Relaxed crystal structures

Nd5ThSb6 (C2/m), relaxed in r2SCAN+rVV10:
{"group": "C2/m", "cell": {"a": 7.808, "b": 13.524, "c": 7.8, "beta": 109.49}, "sites": [["Nd", "2a", 0, 0, 0], ["Nd", "4g", 0, 0.3327, 0], ["Nd", "4h", 0, 0.1663, 0.5], ["Th", "2d", 0, 0.5, 0.5], ["Sb", "4i", 0.2514, 0, 0.7494], ["Sb", "8j", 0.249, 0.334, 0.7493]]}

Th2SbN2 (I4/mmm), relaxed in r2SCAN+rVV10:
{"group": "I4/mmm", "cell": {"a": 4.044, "c": 13.808}, "sites": [["Th", "4e", 0, 0, 0.3341], ["Sb", "2a", 0, 0, 0], ["N", "4d", 0, 0.5, 0.25]]}

ThSb2 (P4/nmm), relaxed in r2SCAN+rVV10:
{"group": "P4/nmm", "origin": 2, "cell": {"a": 4.396, "c": 9.173}, "sites": [["Th", "2c", 0.25, 0.25, 0.2777], ["Sb", "2a", 0.75, 0.25, 0], ["Sb", "2c", 0.25, 0.25, 0.6342]]}

ThZrSb (I4/mmm), relaxed in r2SCAN+rVV10:
{"group": "I4/mmm", "cell": {"a": 4.359, "c": 17.013}, "sites": [["Th", "4e", 0, 0, 0.1769], ["Zr", "4c", 0, 0.5, 0], ["Sb", "4e", 0, 0, 0.3743]]}

NdTh (R-3m), relaxed in r2SCAN+rVV10:
{"group": "R-3m", "cell": {"a": 3.591, "c": 17.655}, "sites": [["Nd", "3a", 0, 0, 0], ["Th", "3b", 0, 0, 0.5]]}

NdTh2As3 (Immm), relaxed in r2SCAN+rVV10:
{"group": "Immm", "cell": {"a": 4.241, "b": 5.999, "c": 12.73}, "sites": [["Nd", "2a", 0, 0, 0], ["Th", "4i", 0, 0, 0.3345], ["As", "2d", 0.5, 0, 0.5], ["As", "4j", 0.5, 0, 0.1682]]}

LaTh3Sb4 (Cmmm), relaxed in r2SCAN+rVV10:
{"group": "Cmmm", "cell": {"a": 9.032, "b": 12.787, "c": 4.525}, "sites": [["La", "2a", 0, 0, 0], ["Th", "2b", 0.5, 0, 0], ["Th", "4f", 0.25, 0.25, 0.5], ["Sb", "4h", 0.2537, 0, 0.5], ["Sb", "4i", 0, 0.2517, 0]]}

La5Th3Sb8 (R-3m), relaxed in r2SCAN+rVV10:
{"group": "R-3m", "cell": {"a": 9.131, "c": 22.366}, "sites": [["La", "3a", 0, 0, 0], ["La", "3b", 0, 0, 0.5], ["La", "9d", 0.5, 0, 0.5], ["Th", "9e", 0.5, 0, 0], ["Sb", "6c", 0, 0, 0.2523], ["Sb", "18h", 0.1649, 0.8351, 0.5851]]}

Nd5Th3P8 (R-3m), relaxed in r2SCAN+rVV10:
{"group": "R-3m", "cell": {"a": 8.314, "c": 20.343}, "sites": [["Nd", "3a", 0, 0, 0], ["Nd", "3b", 0, 0, 0.5], ["Nd", "9d", 0.5, 0, 0.5], ["Th", "9e", 0.5, 0, 0], ["P", "6c", 0, 0, 0.2513], ["P", "18h", 0.1655, 0.8345, 0.5845]]}
